Relaxed surfaces of CaIrGe3 (I4mm)

Miller indices refer to the conventional cell with roughly a = 4.5 Å, c = 10.1 Å. A slab's termination, or an adsorbate's site, needn't be the most stable one. Unless it was free, the lattice is the bulk crystal's, which may come from another functional.

A (001) slab (4 Ca, 12 Ge and 4 Ir atoms), relaxed in r2SCAN with the first 11 atoms held:
20
Lattice="4.4131 0 0 0 8.8261 0 0 0 25.0245" pbc="T T F"
Ca 0 0 6.588
Ge 2.207 2.21 7.125
Ge 2.207 6.616 7.125
Ge 2.207 4.413 8.571
Ge 0 2.241 8.671
Ge 0 6.585 8.671
Ge 2.207 0 8.757
Ir 0 0 9.773
Ir 0 4.413 9.773
Ca 2.207 2.207 11.262
Ca 2.207 6.62 11.262
Ge 0 0 12.144
Ge 0 4.413 12.172
Ge 2.207 0 13.549
Ge 0 2.294 13.732
Ge 0 6.532 13.732
Ge 2.207 4.413 14
Ir 2.207 2.093 14.702
Ir 2.207 6.733 14.702
Ca 0 0 15.812

A (001) slab with H added as an adsorbate (8 Ca, 24 Ge, 1 H and 8 Ir atoms), relaxed in r2SCAN with the first 22 atoms held:
41
Lattice="8.8261 0 0 0 8.8261 0 0 0 25.0245" pbc="T T F"
Ca 0 0 6.588
Ca 4.413 0 6.588
Ge 2.207 2.21 7.125
Ge 6.62 2.21 7.125
Ge 2.207 6.616 7.125
Ge 6.62 6.616 7.125
Ge 2.207 4.413 8.571
Ge 6.62 4.413 8.571
Ge 0 2.241 8.671
Ge 4.413 2.241 8.671
Ge 0 6.585 8.671
Ge 4.413 6.585 8.671
Ge 2.207 0 8.757
Ge 6.62 0 8.757
Ir 0 0 9.773
Ir 4.413 0 9.773
Ir 0 4.413 9.773
Ir 4.413 4.413 9.773
Ca 2.207 2.207 11.262
Ca 6.62 2.207 11.262
Ca 2.207 6.62 11.262
Ca 6.62 6.62 11.262
Ge 4.501 4.42 12.14
Ge 8.736 4.417 12.138
Ge 0.042 8.811 12.138
Ge 4.372 8.81 12.139
Ge 6.62 0.007 13.482
Ge 2.207 0.039 13.615
Ge 0.053 2.392 13.76
Ge 4.359 2.395 13.764
Ge 6.621 4.403 13.798
Ge 0.116 6.423 13.806
Ge 4.304 6.421 13.819
Ir 6.619 2.107 14.619
Ir 6.623 6.711 14.552
Ir 2.205 2.231 14.773
Ir 2.206 6.792 15.007
Ge 2.199 4.491 15.337
Ca 4.435 8.824 15.794
Ca 8.811 8.822 15.796
H 2.259 7.536 16.488

A (001) slab (8 Ca, 24 Ge and 8 Ir atoms), relaxed in r2SCAN with the first 22 atoms held:
40
Lattice="8.8261 0 0 0 8.8261 0 0 0 25.0245" pbc="T T F"
Ca 0 0 6.588
Ca 4.413 0 6.588
Ge 2.207 2.21 7.125
Ge 6.62 2.21 7.125
Ge 2.207 6.616 7.125
Ge 6.62 6.616 7.125
Ge 2.207 4.413 8.571
Ge 6.62 4.413 8.571
Ge 0 2.241 8.671
Ge 4.413 2.241 8.671
Ge 0 6.585 8.671
Ge 4.413 6.585 8.671
Ge 2.207 0 8.757
Ge 6.62 0 8.757
Ir 0 0 9.773
Ir 4.413 0 9.773
Ir 0 4.413 9.773
Ir 4.413 4.413 9.773
Ca 2.207 2.207 11.262
Ca 6.62 2.207 11.262
Ca 2.207 6.62 11.262
Ca 6.62 6.62 11.262
Ge 4.5 4.414 12.141
Ge 8.739 4.416 12.141
Ge 0.044 8.824 12.138
Ge 4.369 8.822 12.138
Ge 6.619 0.006 13.489
Ge 2.207 0.009 13.625
Ge 0.073 2.407 13.786
Ge 4.34 2.408 13.789
Ge 6.62 4.421 13.85
Ge 0.073 6.439 13.78
Ge 4.339 6.438 13.778
Ir 6.62 2.114 14.61
Ir 6.619 6.727 14.614
Ir 2.206 2.161 14.845
Ir 2.207 6.684 14.844
Ge 2.206 4.423 15.397
Ca 4.441 0.008 15.797
Ca 8.798 0.011 15.798
